Relaxed structures: P63mc CdS(0001)B on P-3m1 CaZn2As2(0001)

4 cells of CdS(0001)B on 4 of CaZn2As2(0001), with [11-20] along [11-20]; the film is strained by −0.4% and −0.4% in the plane and +0.4% along its normal. The learned potential PET-MAD placed the film on the substrate, for up to three pairs of terminations. DFT then relaxed up to 6 Å on each side of the interface, with the rest of the substrate held and the rest of the film rigid, and the same atoms of each slab alone.

The interface (32 As, 16 Ca, 28 Cd, 28 S and 32 Zn atoms), relaxed in r2SCAN+rVV10:
136
Lattice="8.2672 0 0 -4.1336 7.1596 0 0 0 64" pbc="T T F"
Zn 2.067 1.195 6.594
Zn 6.2 1.195 6.594
Zn 0 4.774 6.594
Zn 4.134 4.774 6.594
As -0.003 2.387 6.968
As 4.131 2.387 6.968
As -2.07 5.967 6.968
As 2.064 5.967 6.968
Ca 0.002 0.005 8.908
Ca 4.136 0.005 8.908
Ca -2.064 3.585 8.908
Ca 2.069 3.585 8.908
As 2.067 1.193 10.709
As 6.2 1.193 10.709
As 0 4.773 10.709
As 4.133 4.773 10.709
Zn 0 2.386 11.476
Zn 4.134 2.386 11.476
Zn -2.067 5.966 11.476
Zn 2.067 5.966 11.476
Zn 2.067 1.193 13.29
Zn 6.2 1.193 13.29
Zn 0 4.773 13.29
Zn 4.134 4.773 13.29
As 0 2.386 14.062
As 4.134 2.386 14.062
As -2.067 5.966 14.062
As 2.067 5.966 14.062
Ca 0 0 15.864
Ca 4.134 0 15.864
Ca -2.067 3.58 15.864
Ca 2.067 3.58 15.864
As 2.067 1.193 17.666
As 6.2 1.193 17.666
As 0 4.773 17.666
As 4.134 4.773 17.666
Zn 0 2.386 18.439
Zn 4.134 2.386 18.439
Zn -2.067 5.966 18.439
Zn 2.067 5.966 18.439
Zn 2.067 1.193 20.253
Zn 6.2 1.193 20.253
Zn 0 4.773 20.253
Zn 4.134 4.773 20.253
As 0 2.386 21.025
As 4.134 2.386 21.025
As -2.067 5.966 21.025
As 2.067 5.966 21.025
Ca 0 0 22.827
Ca 4.134 0 22.827
Ca -2.067 3.58 22.827
Ca 2.067 3.58 22.827
As 2.067 1.193 24.629
As 6.2 1.193 24.629
As 0 4.773 24.629
As 4.134 4.773 24.629
Zn 0 2.386 25.401
Zn 4.134 2.386 25.401
Zn -2.067 5.966 25.401
Zn 2.067 5.966 25.401
Zn 2.067 1.193 27.216
Zn 6.2 1.193 27.216
Zn 0 4.773 27.216
Zn 4.134 4.773 27.216
As 0.009 2.382 27.973
As 4.133 2.372 27.984
As -2.054 5.975 27.984
As 2.065 5.968 27.973
Ca 2.076 3.594 29.787
Ca 6.198 3.582 29.769
Ca 0.025 7.146 29.842
Ca 4.126 7.146 29.787
As 4.133 4.775 31.47
As 0.02 4.765 31.65
As 6.218 1.181 31.651
As 2.049 1.205 31.852
Zn -0.045 2.413 32.092
Zn 2.124 5.934 32.247
Zn 4.216 2.471 32.254
Zn -2.097 5.855 32.255
S 4.256 2.491 34.648
S -2.092 5.812 34.648
S 2.199 5.892 34.642
Cd 2.141 1.153 34.67
Cd 5.985 1.007 35.496
Cd 0.056 5.059 35.501
Cd 4.17 4.756 35.69
S 2.077 1.197 37.598
S 6.253 1.211 37.971
S 0.019 4.734 37.976
S 4.18 4.755 38.157
Cd 0.149 2.31 38.776
Cd 4.065 2.291 38.75
Cd 2.077 5.971 38.785
Cd -2.012 6.088 38.75
S 0.026 2.381 41.297
S 4.159 2.381 41.297
S -2.041 5.961 41.297
S 2.092 5.961 41.297
Cd 2.093 1.187 42.151
Cd 6.226 1.187 42.151
Cd 0.026 4.767 42.151
Cd 4.159 4.767 42.151
S 2.09 1.185 44.688
S 6.224 1.185 44.688
S 0.023 4.765 44.688
S 4.157 4.765 44.688
Cd 0.023 2.38 45.547
Cd 4.157 2.38 45.547
Cd -2.044 5.959 45.547
Cd 2.09 5.959 45.547
S 0.026 2.381 48.083
S 4.159 2.381 48.083
S -2.041 5.961 48.083
S 2.092 5.961 48.083
Cd 2.093 1.187 48.938
Cd 6.226 1.187 48.938
Cd 0.026 4.767 48.938
Cd 4.159 4.767 48.938
S 2.09 1.185 51.475
S 6.224 1.185 51.475
S 0.023 4.765 51.475
S 4.157 4.765 51.475
Cd 0.001 2.392 52.217
Cd 4.184 2.393 52.222
Cd -2.042 5.93 52.22
Cd 2.09 5.955 52.622
S 0.002 2.405 54.729
S 4.155 2.4 54.735
S -2.05 5.964 54.73
Cd 2.075 1.201 54.878
S 2.085 5.971 55.306
Cd 6.214 1.446 55.91
Cd -0.19 4.667 55.914
Cd 4.363 4.662 55.915
S -2.046 3.592 57.401

The strained slab of P63mc CdS(0001)B alone (28 Cd and 28 S atoms), relaxed in r2SCAN+rVV10:
56
Lattice="8.2672 0 0 -4.1336 7.1596 0 0 0 36" pbc="T T F"
S 4.183 2.441 6.495
S -2.074 5.92 6.496
S 2.177 5.917 6.497
Cd 2.52 0.948 7.496
Cd 5.845 0.947 7.491
Cd 4.184 4.761 7.506
Cd 0.05 5.226 7.495
S 2.115 1.183 9.985
S 6.261 1.184 9.98
S 0.054 4.751 9.983
S 4.188 4.759 10.054
Cd 0.055 2.371 10.855
Cd 4.191 2.376 10.851
Cd -2.015 5.949 10.851
Cd 2.126 5.95 10.851
S 0.053 2.373 13.382
S 4.187 2.373 13.382
S -2.013 5.953 13.382
S 2.12 5.953 13.382
Cd 2.12 1.179 14.236
Cd 6.254 1.179 14.236
Cd 0.054 4.759 14.236
Cd 4.187 4.759 14.236
S 2.118 1.178 16.774
S 6.251 1.178 16.774
S 0.051 4.757 16.774
S 4.185 4.757 16.774
Cd 0.051 2.372 17.633
Cd 4.185 2.372 17.633
Cd -2.016 5.951 17.633
Cd 2.118 5.951 17.633
S 0.053 2.373 20.169
S 4.187 2.373 20.169
S -2.013 5.953 20.169
S 2.12 5.953 20.169
Cd 2.12 1.179 21.023
Cd 6.254 1.179 21.023
Cd 0.054 4.759 21.023
Cd 4.187 4.759 21.023
S 2.118 1.178 23.561
S 6.251 1.178 23.561
S 0.051 4.757 23.561
S 4.185 4.757 23.561
Cd 0.028 2.384 24.302
Cd 4.211 2.385 24.308
Cd -2.014 5.922 24.305
Cd 2.118 5.947 24.707
S 0.03 2.397 26.814
S 4.182 2.392 26.821
S -2.022 5.956 26.816
Cd 2.103 1.193 26.964
S 2.113 5.964 27.392
Cd 6.241 1.438 27.996
Cd -0.162 4.659 27.999
Cd 4.391 4.654 28
S -2.018 3.584 29.487
